Relaxed structures from a DFT study of OH adsorbed on Si-terminated tetragonal MoSi2(112)

They can include metastable forms and reference structures, such as a clean host or a free molecule. Learned potentials proposed many of the starting structures, and made any amorphous part.

A slab (HMo24OSi60), relaxed in rev-vdW-DF2 with the first 48 atoms held:
86
Lattice="12.8556 0 0 -3.222 9.6417 0 0 0 25" pbc="T T F"
Si 3.178 3.18 6
Si 9.606 3.18 6
Si -0.039 6.394 6
Si 6.389 6.394 6
Si 3.172 9.608 6
Si 9.6 9.608 6
Si 5.609 2.397 6.673
Si 12.036 2.397 6.673
Si 2.392 5.611 6.673
Si 8.82 5.611 6.673
Si -0.825 8.825 6.673
Si 5.603 8.825 6.673
Mo 1.581 1.583 7.321
Mo 8.009 1.583 7.321
Mo 4.793 4.797 7.321
Mo 11.22 4.797 7.321
Mo 1.576 8.011 7.321
Mo 8.004 8.011 7.321
Si 3.982 0.769 7.968
Si 10.41 0.769 7.968
Si 0.765 3.983 7.968
Si 7.193 3.983 7.968
Si 3.977 7.197 7.968
Si 10.404 7.197 7.968
Si 3.196 3.199 8.641
Si 9.624 3.199 8.641
Si -0.02 6.413 8.641
Si 6.407 6.413 8.641
Si 3.191 9.627 8.641
Si 9.619 9.627 8.641
Mo 5.597 2.385 9.289
Mo 12.024 2.385 9.289
Mo 2.38 5.599 9.289
Mo 8.808 5.599 9.289
Mo -0.836 8.813 9.289
Mo 5.591 8.813 9.289
Si 1.57 1.571 9.937
Si 7.997 1.571 9.937
Si 4.781 4.785 9.937
Si 11.209 4.785 9.937
Si 1.564 7.999 9.937
Si 7.992 7.999 9.937
Si 4 0.787 10.609
Si 10.428 0.787 10.609
Si 0.784 4.001 10.609
Si 7.212 4.001 10.609
Si 3.995 7.215 10.609
Si 10.423 7.215 10.609
Mo 3.189 3.189 11.262
Mo 9.615 3.19 11.259
Mo -0.022 6.4 11.256
Mo 6.4 6.402 11.261
Mo 3.185 9.619 11.261
Mo 9.608 9.622 11.258
Si 5.606 2.405 11.846
Si 12.034 2.407 11.843
Si 2.388 5.62 11.845
Si 8.827 5.616 11.85
Si -0.82 8.832 11.843
Si 5.604 8.832 11.845
Si 1.586 1.571 12.729
Si 8.023 1.57 12.727
Si 4.802 4.783 12.725
Si 1.582 7.999 12.735
Si 8.02 7.987 12.744
Si 11.215 4.79 12.773
Mo 4.024 0.808 13.172
Mo 10.451 0.807 13.169
Mo 0.805 4.019 13.166
Mo 7.237 4.024 13.17
Mo -2.413 7.227 13.151
Mo 4.02 7.234 13.165
Si 9.632 3.169 13.846
Si 3.216 3.145 13.862
Si 6.431 6.348 13.856
Si -0.004 6.368 13.857
Si 3.215 9.572 13.858
Si 9.636 9.574 13.858
Si -0.647 2.329 14.312
Si 5.846 2.299 14.309
Si 2.607 5.511 14.312
Si 5.837 8.709 14.311
Si -0.672 8.751 14.306
Si 9.017 5.547 14.464
O 8.937 5.553 16.133
H 9.476 6.244 16.554

A slab (HMo24OSi60), relaxed in rev-vdW-DF2 with the first 48 atoms held:
86
Lattice="12.8556 0 0 -3.222 9.6417 0 0 0 25" pbc="T T F"
Si 3.178 3.18 6
Si 9.606 3.18 6
Si -0.039 6.394 6
Si 6.389 6.394 6
Si 3.172 9.608 6
Si 9.6 9.608 6
Si 5.609 2.397 6.673
Si 12.036 2.397 6.673
Si 2.392 5.611 6.673
Si 8.82 5.611 6.673
Si -0.825 8.825 6.673
Si 5.603 8.825 6.673
Mo 1.581 1.583 7.321
Mo 8.009 1.583 7.321
Mo 4.793 4.797 7.321
Mo 11.22 4.797 7.321
Mo 1.576 8.011 7.321
Mo 8.004 8.011 7.321
Si 3.982 0.769 7.968
Si 10.41 0.769 7.968
Si 0.765 3.983 7.968
Si 7.193 3.983 7.968
Si 3.977 7.197 7.968
Si 10.404 7.197 7.968
Si 3.196 3.199 8.641
Si 9.624 3.199 8.641
Si -0.02 6.413 8.641
Si 6.407 6.413 8.641
Si 3.191 9.627 8.641
Si 9.619 9.627 8.641
Mo 5.597 2.385 9.289
Mo 12.024 2.385 9.289
Mo 2.38 5.599 9.289
Mo 8.808 5.599 9.289
Mo -0.836 8.813 9.289
Mo 5.591 8.813 9.289
Si 1.57 1.571 9.937
Si 7.997 1.571 9.937
Si 4.781 4.785 9.937
Si 11.209 4.785 9.937
Si 1.564 7.999 9.937
Si 7.992 7.999 9.937
Si 4 0.787 10.609
Si 10.428 0.787 10.609
Si 0.784 4.001 10.609
Si 7.212 4.001 10.609
Si 3.995 7.215 10.609
Si 10.423 7.215 10.609
Mo 3.187 3.19 11.259
Mo 9.617 3.189 11.262
Mo -0.028 6.402 11.261
Mo 6.406 6.401 11.257
Mo 3.18 9.622 11.258
Mo 9.612 9.619 11.261
Si 5.606 2.407 11.842
Si 12.033 2.406 11.846
Si 8.815 5.62 11.846
Si -0.826 8.833 11.845
Si 5.609 8.832 11.842
Si 2.398 5.614 11.851
Si 1.596 1.57 12.725
Si 8.014 1.571 12.729
Si 11.229 4.782 12.724
Si 1.593 7.988 12.742
Si 8.009 7.999 12.735
Si 4.789 4.791 12.772
Mo 4.014 7.227 13.149
Mo 4.023 0.808 13.168
Mo 10.45 0.808 13.172
Mo 0.808 4.023 13.173
Mo 7.232 4.019 13.165
Mo -2.409 7.234 13.164
Si 3.204 3.172 13.845
Si 9.644 3.145 13.861
Si 0 6.348 13.852
Si 6.423 6.37 13.859
Si 3.207 9.574 13.86
Si 9.642 9.568 13.858
Si -0.574 2.288 14.31
Si 5.78 2.33 14.311
Si 9.036 5.51 14.313
Si -0.58 8.703 14.31
Si 5.748 8.755 14.304
Si 2.603 5.563 14.474
O 2.57 5.638 16.139
H 1.983 4.998 16.577
